Relaxed structures from a DFT study of these cases:
- (cyclopentadienyl)tris(dimethylamido)hafnium adsorbed on a full inhibitor layer of acetic acid (bound by AcOH → C2H3O2* + ½ H2; 6.7 per nm²) on bare Cu(111)
- the reaction HfCp(NMe2)3 → C11H22HfN3* + H* (by C-H scission; HfCp(NMe2)3 = (cyclopentadienyl)tris(dimethylamido)hafnium) at a full inhibitor layer of acetic acid (bound by AcOH → C2H3O2* + ½ H2; 6.7 per nm²) on bare Cu(111)
- the reaction [C2H3O2]* + HfCp(NMe2)3 → NMe2* + [C2H3O2]Hf(C5H5)(NMe2)2* (HfCp(NMe2)3 = (cyclopentadienyl)tris(dimethylamido)hafnium) at a full inhibitor layer of acetic acid (bound by AcOH → C2H3O2* + ½ H2; 6.7 per nm²) on bare Cu(111)
- (cyclopentadienyl)tris(dimethylamido)hafnium adsorbed on a full inhibitor layer of acetic acid (bound by AcOH → C2H3O2* + ½ H2; 6.7 per nm²), less one molecule per cell, on bare Cu(111)
- the reaction HfCp(NMe2)3 → C11H22HfN3* + H* (by C-H scission; HfCp(NMe2)3 = (cyclopentadienyl)tris(dimethylamido)hafnium) at a full inhibitor layer of acetic acid (bound by AcOH → C2H3O2* + ½ H2; 6.7 per nm²), less one molecule per cell, on bare Cu(111)
- the reaction HfCp(NMe2)3 → Hf(C5H5)(NMe2)2* + NMe2* (HfCp(NMe2)3 = (cyclopentadienyl)tris(dimethylamido)hafnium) at a full inhibitor layer of acetic acid (bound by AcOH → C2H3O2* + ½ H2; 6.7 per nm²), less one molecule per cell, on bare Cu(111)
- the reaction [C2H3O2]* + HfCp(NMe2)3 → NMe2* + [C2H3O2]Hf(C5H5)(NMe2)2* (HfCp(NMe2)3 = (cyclopentadienyl)tris(dimethylamido)hafnium) at a full inhibitor layer of acetic acid (bound by AcOH → C2H3O2* + ½ H2; 6.7 per nm²), less one molecule per cell, on bare Cu(111)

They can include metastable forms and reference structures, such as a clean host or a free molecule. Learned potentials proposed many of the starting structures, and made any amorphous part.

A slab (C20Cu108H30O20), relaxed in r2SCAN+rVV10 with the first 54 atoms held:
178
Lattice="13.0813 0 0 -6.5407 11.3288 0 0 0 25" pbc="T T F"
Cu 2.907 0 6
Cu 7.267 0 6
Cu 11.628 0 6
Cu 0.727 1.259 6
Cu 5.087 1.259 6
Cu 9.448 1.259 6
Cu -1.454 2.518 6
Cu 2.907 2.518 6
Cu 7.267 2.518 6
Cu 0.727 3.776 6
Cu 5.087 3.776 6
Cu 9.448 3.776 6
Cu -1.454 5.035 6
Cu 2.907 5.035 6
Cu 7.267 5.035 6
Cu -3.634 6.294 6
Cu 0.727 6.294 6
Cu 5.087 6.294 6
Cu -1.454 7.553 6
Cu 2.907 7.553 6
Cu 7.267 7.553 6
Cu -3.634 8.811 6
Cu 0.727 8.811 6
Cu 5.087 8.811 6
Cu -5.814 10.07 6
Cu -1.453 10.07 6
Cu 2.907 10.07 6
Cu 1.454 0 8.056
Cu 5.814 0 8.056
Cu 10.174 0 8.056
Cu -0.727 1.259 8.056
Cu 3.634 1.259 8.056
Cu 7.994 1.259 8.056
Cu 1.454 2.518 8.056
Cu 5.814 2.518 8.056
Cu 10.174 2.518 8.056
Cu -0.727 3.776 8.056
Cu 3.634 3.776 8.056
Cu 7.994 3.776 8.056
Cu -2.907 5.035 8.056
Cu 1.454 5.035 8.056
Cu 5.814 5.035 8.056
Cu -0.727 6.294 8.056
Cu 3.634 6.294 8.056
Cu 7.994 6.294 8.056
Cu -2.907 7.553 8.056
Cu 1.454 7.553 8.056
Cu 5.814 7.553 8.056
Cu -5.087 8.811 8.056
Cu -0.727 8.811 8.056
Cu 3.634 8.811 8.056
Cu -2.907 10.07 8.056
Cu 1.454 10.07 8.056
Cu 5.814 10.07 8.056
Cu 6.522 1.235 10.085
Cu 10.895 1.239 10.132
Cu 4.351 2.498 10.132
Cu 8.736 2.509 10.082
Cu 2.168 3.736 10.078
Cu 6.553 3.75 10.082
Cu 10.897 3.756 10.141
Cu -0.006 4.999 10.099
Cu 4.363 5.012 10.071
Cu 8.704 5.028 10.123
Cu -2.198 6.271 10.083
Cu 2.162 6.283 10.089
Cu 6.513 6.279 10.129
Cu -0.009 7.52 10.065
Cu 4.348 7.543 10.124
Cu 8.681 7.539 10.086
Cu -2.191 8.799 10.102
Cu 2.193 8.809 10.08
Cu -0.009 10.046 10.055
Cu -4.4 10.069 10.119
Cu -2.2 11.327 10.112
Cu 2.177 11.315 10.123
Cu 2.167 1.251 10.158
Cu 0 2.479 10.157
Cu 6.533 8.792 10.153
Cu 4.357 10.064 10.153
Cu 6.532 11.311 10.193
Cu 2.904 5.016 12.021
Cu 0.716 8.765 12.028
Cu 9.422 1.257 12.135
Cu 7.287 2.446 12.058
Cu 0.749 3.756 12.132
Cu 5.129 3.754 12.09
Cu -1.478 4.994 12.126
Cu 7.24 4.99 12.146
Cu -3.634 6.31 12.09
Cu 0.743 6.275 12.12
Cu 4.996 6.272 12.146
Cu 2.844 7.529 12.127
Cu -1.452 7.591 12.096
Cu -3.643 8.788 12.073
Cu 5.051 8.778 12.146
Cu -1.468 10.026 12.11
Cu -3.616 11.28 12.134
Cu 0.686 11.254 12.078
Cu 11.591 0.007 12.21
Cu 5.093 1.276 12.175
Cu -1.454 2.521 12.165
Cu 2.947 2.542 12.189
Cu 9.429 3.816 12.158
Cu 7.238 7.462 12.196
Cu 7.256 9.989 12.239
Cu 2.858 10.056 12.18
Cu 0.767 1.22 12.263
O -0.796 6.298 13.516
O -0.36 10.523 13.756
O 8.353 1.763 13.852
O 6.113 4.198 13.868
O 1.141 4.196 14.01
O -3.472 6.892 13.975
O 2.285 7.647 14.007
O 11.601 2.489 14.115
O 3.124 3.156 14.113
O 9.058 3.865 14.149
O 4.679 5.898 14.095
O 5.096 8.736 14.073
O 2.476 9.883 14.111
O -3.583 11.202 14.069
O 11.405 0.257 14.154
O 1.123 1.155 14.233
O 5.41 1.246 14.188
O 7.389 6.911 14.177
O 7.107 9.715 14.203
C 5.825 0.135 14.566
C 8.599 2.786 14.585
C 2.157 3.776 14.635
C 5.424 5.018 14.574
C 2.365 8.746 14.639
C 2.091 0.517 14.725
C 11.517 1.38 14.711
C 8.548 6.926 14.665
C 6.066 9.22 14.713
C -0.897 6.55 14.836
H -2.26 4.993 15.293
O -0.683 7.652 15.289
H -0.585 4.548 15.447
C -1.291 5.353 15.643
C 8.265 2.64 16.038
C -0.573 11.133 16.017
H 7.176 2.593 16.107
C 2.19 4.079 16.108
C 5.543 4.888 16.062
C 2.292 8.652 16.136
C 2.301 0.536 16.214
C 11.552 1.394 16.216
H 2.229 5.164 16.23
C 8.731 6.963 16.156
C 5.936 9.196 16.21
H -1.089 10.192 16.212
H 0.487 10.96 16.218
H 6.576 5.096 16.343
H 3.24 1.059 16.405
H 8.653 1.695 16.415
H 5.317 3.861 16.351
H -3.506 7.608 16.402
H 1.281 8.34 16.405
H 12.499 0.955 16.532
H 8.988 5.955 16.489
H 2.99 7.885 16.474
H 5.699 8.181 16.529
H 5.093 9.832 16.483
H 5.588 0.603 16.649
H 10.753 0.767 16.612
H 11.473 2.408 16.602
H 8.644 3.474 16.624
H 3.043 3.617 16.593
H 1.263 3.73 16.566
H 4.874 5.582 16.565
H 2.529 9.608 16.599
H -4.126 10.842 16.575
H 1.494 1.04 16.738
H -1.326 5.61 16.7
H 7.827 7.288 16.663
H 6.84 9.551 16.7

A slab (C31Cu108H53HfN3O20), relaxed in r2SCAN+rVV10 with the first 54 atoms held:
216
Lattice="13.0813 0 0 -6.5407 11.3288 0 0 0 30" pbc="T T F"
Cu 2.907 0 6
Cu 7.267 0 6
Cu 11.628 0 6
Cu 0.727 1.259 6
Cu 5.087 1.259 6
Cu 9.448 1.259 6
Cu -1.454 2.518 6
Cu 2.907 2.518 6
Cu 7.267 2.518 6
Cu 0.727 3.776 6
Cu 5.087 3.776 6
Cu 9.448 3.776 6
Cu -1.454 5.035 6
Cu 2.907 5.035 6
Cu 7.267 5.035 6
Cu -3.634 6.294 6
Cu 0.727 6.294 6
Cu 5.087 6.294 6
Cu -1.454 7.553 6
Cu 2.907 7.553 6
Cu 7.267 7.553 6
Cu -3.634 8.811 6
Cu 0.727 8.811 6
Cu 5.087 8.811 6
Cu -5.814 10.07 6
Cu -1.453 10.07 6
Cu 2.907 10.07 6
Cu 1.454 0 8.056
Cu 5.814 0 8.056
Cu 10.174 0 8.056
Cu -0.727 1.259 8.056
Cu 3.634 1.259 8.056
Cu 7.994 1.259 8.056
Cu 1.454 2.518 8.056
Cu 5.814 2.518 8.056
Cu 10.174 2.518 8.056
Cu -0.727 3.776 8.056
Cu 3.634 3.776 8.056
Cu 7.994 3.776 8.056
Cu -2.907 5.035 8.056
Cu 1.454 5.035 8.056
Cu 5.814 5.035 8.056
Cu -0.727 6.294 8.056
Cu 3.634 6.294 8.056
Cu 7.994 6.294 8.056
Cu -2.907 7.553 8.056
Cu 1.454 7.553 8.056
Cu 5.814 7.553 8.056
Cu -5.087 8.811 8.056
Cu -0.727 8.811 8.056
Cu 3.634 8.811 8.056
Cu -2.907 10.07 8.056
Cu 1.454 10.07 8.056
Cu 5.814 10.07 8.056
Cu 6.541 1.207 10.061
Cu 4.331 2.52 10.099
Cu 8.74 2.496 10.08
Cu 2.155 3.741 10.087
Cu 6.533 3.751 10.059
Cu 10.909 3.755 10.141
Cu -0.008 5.015 10.129
Cu 4.364 5.017 10.088
Cu 8.706 5.009 10.061
Cu -2.168 6.277 10.071
Cu 2.157 6.297 10.084
Cu 6.51 6.291 10.118
Cu 4.34 7.541 10.138
Cu 0.011 7.56 10.073
Cu 8.689 7.555 10.074
Cu -2.197 8.788 10.103
Cu 2.165 8.802 10.111
Cu 6.527 8.798 10.149
Cu 0.011 10.027 10.098
Cu 4.348 10.063 10.148
Cu -2.206 11.287 10.074
Cu 2.174 11.314 10.141
Cu 2.17 1.246 10.153
Cu 10.889 1.241 10.158
Cu 0 2.488 10.176
Cu -4.391 10.05 10.159
Cu 6.533 11.312 10.19
Cu 5.08 1.25 12.012
Cu 7.238 2.451 12.021
Cu 2.896 5.041 12.013
Cu 9.448 6.26 11.99
Cu 5.138 3.731 12.134
Cu 9.398 3.781 12.107
Cu 7.256 4.979 12.069
Cu 0.723 6.336 12.098
Cu 2.857 7.53 12.127
Cu -1.415 7.553 12.059
Cu 5.066 8.776 12.146
Cu -1.46 10.018 12.07
Cu 2.838 10.049 12.129
Cu -3.586 11.298 12.137
Cu 0.665 11.301 12.143
Cu 11.584 0.003 12.21
Cu 0.782 1.236 12.248
Cu 9.367 1.267 12.209
Cu -1.455 2.519 12.19
Cu 2.956 2.555 12.194
Cu 0.74 3.799 12.173
Cu -1.505 5.028 12.164
Cu 5.04 6.243 12.176
Cu 7.273 7.459 12.163
Cu -3.617 8.745 12.159
Cu 7.265 10.01 12.237
O -0.31 7.203 13.728
O -0.426 10.446 13.752
O 9.051 3.918 14.044
O 5.966 3.973 14.009
O 2.492 7.618 14.042
O -3.425 8.108 14.045
O 2.406 9.866 14
O 3.094 0.025 14.088
O 8.817 1.684 14.141
O -1.409 2.45 14.149
O 1.165 4.264 14.068
O -1.565 5.395 14.143
O 4.874 5.927 14.141
O 7.747 6.917 14.075
O 5.15 8.733 14.078
O 11.479 0.215 14.16
O 1.146 1.135 14.222
O 3.102 3.127 14.154
O 7.161 9.713 14.214
C -0.83 6.331 14.514
C 8.8 7.372 14.605
C 2.408 8.749 14.585
C 2.142 0.559 14.723
C 11.621 1.331 14.722
C 8.9 2.834 14.662
C 2.18 3.817 14.669
C 5.473 4.952 14.651
C 6.142 9.167 14.711
H 5.186 1.411 14.909
C -0.759 10.704 14.94
H 6.903 1.147 15.191
C 5.906 0.777 15.439
O -1.153 9.762 15.7
H 9.576 5.977 15.978
C -0.496 6.48 15.97
C -3.987 6.958 16.023
C 2.303 4.19 16.126
C 5.653 4.952 16.147
H 0.589 6.486 16.064
C 2.282 8.807 16.086
C 2.213 0.47 16.226
C 11.73 1.313 16.227
C 8.807 2.937 16.164
H 2.579 5.247 16.169
C 6.079 8.995 16.209
H -0.863 7.451 16.311
H 1.244 9.048 16.327
H 7.93 3.533 16.416
H 6.669 5.296 16.35
H 5.629 8.03 16.441
H 3.24 0.28 16.547
H 12.611 0.732 16.496
H 5.725 0.825 16.513
H 9.689 3.464 16.531
H 5.542 3.942 16.543
H -3.298 7.674 16.476
H 2.557 7.858 16.545
H 2.919 9.609 16.461
H -4.949 10.953 16.529
H 10.855 0.813 16.648
H 8.736 1.955 16.625
H -1.262 2.321 16.626
H 3.072 3.601 16.62
H 1.34 4.069 16.621
H 4.949 5.632 16.622
H -0.929 5.668 16.552
H 8.178 6.877 16.607
H 5.436 9.778 16.619
H 1.825 1.375 16.694
H 7.068 9.074 16.657
Cu -1.877 9.618 17.34
H 4.127 1.958 17.921
H 6.516 2.401 17.857
H 1.66 10.725 18.328
H 0.608 8.278 18.419
H -4.612 8.995 18.478
H -3.184 7.184 18.589
C 6.612 2.05 18.89
H 7.601 1.611 18.999
C 4.266 1.707 18.98
H -1.478 7.344 19.013
N -2.565 9.173 19.028
H -4.125 10.62 18.963
N 5.57 1.103 19.22
C -2.477 7.713 19.235
C -3.982 9.561 19.173
C 1.313 10.226 19.221
H 3.452 1.035 19.273
C 0.74 8.937 19.266
H 6.554 2.937 19.539
H 4.145 2.631 19.564
Hf -1.098 10.545 19.941
H -4.327 9.358 20.194
H -2.725 7.457 20.274
C 1.313 10.75 20.536
C 0.386 8.661 20.611
H 8.212 0.394 20.836
H -0.075 7.755 20.975
C 0.747 9.78 21.398
N -2.177 10.936 21.629
H 4.584 1.69 21.72
H -2.473 8.874 21.941
C 4.241 0.862 22.34
C -2.596 9.829 22.462
H 0.606 9.881 22.464
H 3.198 1.056 22.629
H -3.656 9.911 22.743
H 4.837 0.862 23.267
H -2.016 9.774 23.397

A slab (C29Cu108H50HfN3O18), relaxed in r2SCAN+rVV10 with the first 54 atoms held:
209
Lattice="13.0813 0 0 -6.5407 11.3288 0 0 0 30" pbc="T T F"
Cu 2.907 0 6
Cu 7.267 0 6
Cu 11.628 0 6
Cu 0.727 1.259 6
Cu 5.087 1.259 6
Cu 9.448 1.259 6
Cu -1.454 2.518 6
Cu 2.907 2.518 6
Cu 7.267 2.518 6
Cu 0.727 3.776 6
Cu 5.087 3.776 6
Cu 9.448 3.776 6
Cu -1.454 5.035 6
Cu 2.907 5.035 6
Cu 7.267 5.035 6
Cu -3.634 6.294 6
Cu 0.727 6.294 6
Cu 5.087 6.294 6
Cu -1.454 7.553 6
Cu 2.907 7.553 6
Cu 7.267 7.553 6
Cu -3.634 8.811 6
Cu 0.727 8.811 6
Cu 5.087 8.811 6
Cu -5.814 10.07 6
Cu -1.453 10.07 6
Cu 2.907 10.07 6
Cu 1.454 0 8.056
Cu 5.814 0 8.056
Cu 10.174 0 8.056
Cu -0.727 1.259 8.056
Cu 3.634 1.259 8.056
Cu 7.994 1.259 8.056
Cu 1.454 2.518 8.056
Cu 5.814 2.518 8.056
Cu 10.174 2.518 8.056
Cu -0.727 3.776 8.056
Cu 3.634 3.776 8.056
Cu 7.994 3.776 8.056
Cu -2.907 5.035 8.056
Cu 1.454 5.035 8.056
Cu 5.814 5.035 8.056
Cu -0.727 6.294 8.056
Cu 3.634 6.294 8.056
Cu 7.994 6.294 8.056
Cu -2.907 7.553 8.056
Cu 1.454 7.553 8.056
Cu 5.814 7.553 8.056
Cu -5.087 8.811 8.056
Cu -0.727 8.811 8.056
Cu 3.634 8.811 8.056
Cu -2.907 10.07 8.056
Cu 1.454 10.07 8.056
Cu 5.814 10.07 8.056
Cu 6.505 1.241 10.067
Cu 10.889 1.241 10.087
Cu 0.015 2.496 10.13
Cu 8.729 2.507 10.079
Cu 2.159 3.737 10.09
Cu 6.536 3.747 10.078
Cu 10.885 3.778 10.127
Cu -0.019 5.008 10.126
Cu 4.367 5.017 10.081
Cu 8.696 4.999 10.105
Cu -2.177 6.282 10.078
Cu 2.157 6.282 10.09
Cu 6.527 6.283 10.125
Cu 4.354 7.535 10.143
Cu 0.002 7.551 10.077
Cu 8.697 7.555 10.089
Cu -2.208 8.805 10.133
Cu 2.188 8.788 10.086
Cu -0.029 10.049 10.074
Cu 4.351 10.041 10.1
Cu -6.516 11.304 10.132
Cu -2.211 11.314 10.138
Cu 2.176 11.311 10.082
Cu 2.176 1.248 10.161
Cu 4.341 2.496 10.151
Cu 6.534 8.791 10.162
Cu -4.378 10.048 10.182
Cu 7.284 2.448 12.039
Cu 2.902 5.017 12.013
Cu 9.445 6.252 12.019
Cu 0.7 11.313 12.028
Cu 11.601 0.007 12.08
Cu 9.482 1.238 12.121
Cu 11.616 2.492 12.089
Cu 5.122 3.754 12.109
Cu 7.271 4.973 12.128
Cu 0.711 6.291 12.111
Cu -1.436 7.537 12.075
Cu 2.865 7.488 12.149
Cu 0.746 8.843 12.076
Cu 2.898 10.07 12.12
Cu 5.101 1.249 12.183
Cu 0.686 1.257 12.213
Cu 2.918 2.548 12.208
Cu 0.698 3.781 12.181
Cu 9.448 3.756 12.199
Cu -1.511 4.997 12.19
Cu 5.037 6.284 12.167
Cu 7.268 7.48 12.173
Cu -3.626 8.751 12.204
Cu 5.036 8.818 12.165
Cu -1.441 10.048 12.153
Cu 7.221 10.029 12.245
Cu -3.653 11.314 12.182
O 8.326 1.573 13.78
O 6.216 4.205 13.845
O -0.325 7.143 13.78
O 1.885 9.634 13.846
O 2.776 0.069 14.121
O 5.413 1.087 14.126
O 3.08 3.245 14.107
O 1.097 4.3 14.072
O 7.708 6.972 14.072
O 2.535 7.51 14.128
O -3.463 8.154 14.106
O 4.917 9.066 14.116
O -1.118 10.167 14.076
O 0.871 1.251 14.169
O 9.153 3.609 14.202
O -1.631 5.376 14.179
O 4.964 6.031 14.152
O 7.043 9.75 14.218
C 8.57 2.563 14.564
C 2.168 3.941 14.64
C 5.631 5.073 14.59
C -0.925 6.327 14.571
C 8.75 7.416 14.644
C 2.19 8.622 14.575
C 1.822 0.627 14.722
C 5.988 9.305 14.741
C -1.131 11.279 14.675
H 10.602 1.302 15.101
H 12.073 0.453 15.511
H -1.7 3.524 15.749
C 11.144 0.844 15.942
H 7.02 2.235 15.932
H -0.136 2.728 15.881
C 8.097 2.4 15.971
C 2.388 4.439 16.043
H 2.772 5.46 15.952
H 9.411 5.956 15.993
C -0.728 6.591 16.032
C 5.783 4.892 16.07
C 8.987 6.962 16.058
C 2.074 8.831 16.055
C 1.844 0.58 16.224
H 0.337 6.499 16.25
H -1.019 7.622 16.239
C 5.991 8.984 16.21
C -1.108 11.23 16.181
H 10.546 0.012 16.315
H 5.476 3.882 16.34
H 6.839 4.994 16.32
H 5.927 7.898 16.298
H 1.019 8.966 16.299
H 2.592 9.75 16.331
H 8.561 1.516 16.414
C -1.038 2.99 16.445
H -1.63 10.339 16.528
H -0.068 11.176 16.513
H 0.838 0.63 16.637
H 4.978 0.797 16.602
H 2.402 1.45 16.583
H 8.334 3.278 16.563
H 3.118 3.831 16.571
H 1.446 4.467 16.586
H 5.196 5.625 16.616
H -1.297 5.898 16.645
H 8.051 6.905 16.609
H -3.392 7.616 16.569
H 2.479 7.986 16.608
H -4.182 11.011 16.562
H 6.893 9.347 16.699
H 5.108 9.404 16.687
N 11.407 1.803 16.999
H -0.749 3.683 17.243
H 9.832 4.43 17.778
H 0.91 2.121 18.425
H 3.729 9.269 18.62
H 1.548 10.247 18.635
H 7.907 2.86 18.798
C 9.83 3.979 18.759
Hf 10.916 1.688 18.967
H 7.854 0.595 19.145
H 5.125 10.188 19.213
N 3.316 11.273 19.163
C 8.824 3.142 19.293
C 4.053 10.03 19.344
C 1.9 11.025 19.33
H 1.659 0.832 19.377
C 0.95 1.675 19.42
H -1.305 4.649 19.614
C -2.224 4.092 19.723
N -0.365 1.255 19.84
H 1.379 2.421 20.11
H 3.89 9.607 20.348
H 1.666 10.668 20.346
C 9.225 2.747 20.593
C 10.479 3.333 20.86
C -0.355 0.763 21.201
H 8.674 2.095 21.254
H -6.265 11.195 21.301
H 11.718 0.483 21.524
H 11.063 3.21 21.759
H 0.03 1.511 21.913

A slab (C29Cu108H50HfN3O18), relaxed in r2SCAN+rVV10 with the first 54 atoms held:
209
Lattice="13.0813 0 0 -6.5407 11.3288 0 0 0 30" pbc="T T F"
Cu 2.907 0 6
Cu 7.267 0 6
Cu 11.628 0 6
Cu 0.727 1.259 6
Cu 5.087 1.259 6
Cu 9.448 1.259 6
Cu -1.454 2.518 6
Cu 2.907 2.518 6
Cu 7.267 2.518 6
Cu 0.727 3.776 6
Cu 5.087 3.776 6
Cu 9.448 3.776 6
Cu -1.454 5.035 6
Cu 2.907 5.035 6
Cu 7.267 5.035 6
Cu -3.634 6.294 6
Cu 0.727 6.294 6
Cu 5.087 6.294 6
Cu -1.454 7.553 6
Cu 2.907 7.553 6
Cu 7.267 7.553 6
Cu -3.634 8.811 6
Cu 0.727 8.811 6
Cu 5.087 8.811 6
Cu -5.814 10.07 6
Cu -1.453 10.07 6
Cu 2.907 10.07 6
Cu 1.454 0 8.056
Cu 5.814 0 8.056
Cu 10.174 0 8.056
Cu -0.727 1.259 8.056
Cu 3.634 1.259 8.056
Cu 7.994 1.259 8.056
Cu 1.454 2.518 8.056
Cu 5.814 2.518 8.056
Cu 10.174 2.518 8.056
Cu -0.727 3.776 8.056
Cu 3.634 3.776 8.056
Cu 7.994 3.776 8.056
Cu -2.907 5.035 8.056
Cu 1.454 5.035 8.056
Cu 5.814 5.035 8.056
Cu -0.727 6.294 8.056
Cu 3.634 6.294 8.056
Cu 7.994 6.294 8.056
Cu -2.907 7.553 8.056
Cu 1.454 7.553 8.056
Cu 5.814 7.553 8.056
Cu -5.087 8.811 8.056
Cu -0.727 8.811 8.056
Cu 3.634 8.811 8.056
Cu -2.907 10.07 8.056
Cu 1.454 10.07 8.056
Cu 5.814 10.07 8.056
Cu 6.505 1.24 10.057
Cu 10.901 1.216 10.135
Cu 0.011 2.497 10.14
Cu 8.743 2.495 10.085
Cu 2.152 3.742 10.097
Cu 6.528 3.758 10.056
Cu 10.886 3.772 10.135
Cu -0.026 5.008 10.134
Cu 4.362 5.017 10.085
Cu 8.705 4.999 10.115
Cu -2.196 6.275 10.109
Cu 2.15 6.286 10.104
Cu 6.533 6.278 10.109
Cu -0.001 7.548 10.075
Cu 4.347 7.52 10.114
Cu -4.359 7.554 10.09
Cu -2.19 8.812 10.128
Cu 2.188 8.782 10.076
Cu 6.554 8.797 10.111
Cu -0.023 10.052 10.075
Cu 4.349 10.06 10.085
Cu -2.208 11.32 10.143
Cu 2.181 11.321 10.085
Cu 2.169 1.251 10.164
Cu 4.337 2.498 10.151
Cu -4.368 10.059 10.166
Cu 6.545 11.311 10.155
Cu 7.256 0.023 12.033
Cu 7.268 2.471 11.997
Cu 2.902 5.031 12.024
Cu 5.057 8.782 12.05
Cu 11.611 2.481 12.099
Cu 5.098 3.77 12.112
Cu 7.243 4.953 12.103
Cu 0.718 6.288 12.122
Cu 9.41 6.252 12.085
Cu -1.43 7.538 12.075
Cu 7.259 7.515 12.118
Cu 0.738 8.83 12.062
Cu 2.886 10.042 12.076
Cu 2.897 0.005 12.19
Cu 0.683 1.248 12.221
Cu 9.449 1.222 12.173
Cu 5.113 1.265 12.177
Cu 2.91 2.558 12.207
Cu 9.424 3.716 12.202
Cu 0.689 3.781 12.194
Cu -1.531 4.992 12.21
Cu 5.062 6.299 12.171
Cu 2.902 7.496 12.177
Cu -3.578 8.782 12.182
Cu 7.277 10.01 12.202
Cu -1.422 10.066 12.16
Cu 5.067 11.282 12.201
O 6.173 4.176 13.845
O 8.173 6.737 13.828
O -0.233 7.095 13.794
O 1.733 9.625 13.754
O 4.844 10.171 13.941
O 2.786 0.125 14.132
O 5.546 1.117 14.1
O 9.016 1.282 14.1
O 3.047 3.232 14.113
O 9.061 3.53 14.144
O 1.045 4.25 14.103
O -1.128 10.2 14.094
O 0.807 1.181 14.188
O -1.666 5.427 14.197
O 5.143 6.132 14.177
O 2.746 7.682 14.194
O -3.434 8.389 14.154
O 6.991 9.577 14.156
C 5.709 5.099 14.6
C -0.933 6.36 14.583
C -4.186 7.489 14.58
C 2.183 8.733 14.562
C 5.812 9.646 14.587
C 1.827 0.672 14.735
C 8.85 2.401 14.671
C 2.127 3.91 14.658
C -1.051 11.317 14.671
H 11.066 3.305 15.683
H 5.278 7.94 15.664
H -0.406 2.616 15.783
H 10.658 0.672 15.924
C 5.499 8.987 15.898
H 7.214 2.351 15.968
H 2.743 5.425 15.981
C -0.841 6.725 16.033
C 8.827 7.197 16.047
C 1.983 9.024 16.017
C 8.302 2.371 16.069
C 2.358 4.403 16.062
C 5.879 4.902 16.077
H -1.125 7.775 16.134
C 1.912 0.705 16.238
H 9.173 6.172 16.197
H 0.91 9.041 16.212
H 2.37 10.022 16.232
C -0.971 11.304 16.174
H 6.946 4.914 16.3
H 12.316 0.385 16.444
C -1.225 3.017 16.389
H 5.498 3.918 16.352
H 0.198 6.628 16.351
H 7.788 7.241 16.372
H 4.625 9.429 16.363
H 2.936 0.912 16.541
H 0.072 11.154 16.459
H 5.241 0.927 16.588
H 8.622 1.477 16.602
H 8.594 3.262 16.619
H 3.091 3.787 16.578
H 1.42 4.428 16.612
H 5.369 5.68 16.642
H -1.479 6.1 16.649
H -3.646 7.89 16.622
H 2.465 8.279 16.645
H 6.356 9.034 16.567
H -1.564 10.483 16.575
H -4.896 11.044 16.619
H 1.231 1.442 16.658
C 11.331 0.72 16.792
H -0.873 3.928 16.873
N 11.408 2.05 17.376
H 4.439 11.321 17.532
H 10.179 4.853 17.651
H 7.128 0.483 18.725
C 10.18 4.577 18.693
H 0.513 0.99 18.801
H 2.353 10.132 18.753
H 8.054 4.053 19.047
Hf 10.661 2.126 19.262
H -0.757 4.786 19.269
C 9.062 4.133 19.426
N 9.086 0.794 19.468
C 7.657 1.009 19.536
H 7.404 2.065 19.459
C -1.772 4.533 19.542
H 3.881 10.493 19.586
C 2.809 10.698 19.582
C 0.359 0.727 19.847
H -6 10.975 19.962
N 12.103 1.083 20.258
H 1.127 1.242 20.446
H 7.236 0.628 20.481
H 2.386 10.288 20.514
C 9.494 3.808 20.735
C -2.197 4.062 20.81
H 8.873 3.427 21.532
C 11.862 0.729 21.642
H -1.568 3.91 21.674
H 5.45 10.977 21.809
H 10.839 0.982 21.938
H -0.531 1.247 22.329
